Relaxed crystal structures

Cd3Te2S (Imm2), relaxed in r2SCAN:
{"group": "Imm2", "cell": {"a": 4.482, "b": 13.464, "c": 6.29}, "sites": [["Te", "4d", 0, 0.3355, 0], ["S", "2a", 0, 0, 0.0082], ["Cd", "2b", 0, 0.5, 0.7198], ["Cd", "4d", 0, 0.1535, 0.7706]]}

Cd3BeSe4 (P-43m), relaxed in r2SCAN:
{"group": "P-43m", "cell": {"a": 5.883}, "sites": [["Cd", "3c", 0, 0.5, 0.5], ["Be", "1a", 0, 0, 0], ["Se", "4e", 0.2238, 0.2238, 0.2238]]}

Cd3BeSe4 (I-42m), relaxed in r2SCAN:
{"group": "I-42m", "cell": {"a": 5.895, "c": 11.667}, "sites": [["Cd", "2a", 0, 0, 0], ["Cd", "4d", 0, 0.5, 0.25], ["Be", "2b", 0, 0, 0.5], ["Se", "8i", 0.2207, 0.2207, 0.3876]]}

MgCd3Se4 (I-42m), relaxed in r2SCAN:
{"group": "I-42m", "cell": {"a": 6.086, "c": 12.165}, "sites": [["Cd", "2a", 0, 0, 0], ["Cd", "4d", 0, 0.5, 0.25], ["Mg", "2b", 0, 0, 0.5], ["Se", "8i", 0.244, 0.244, 0.3777]]}
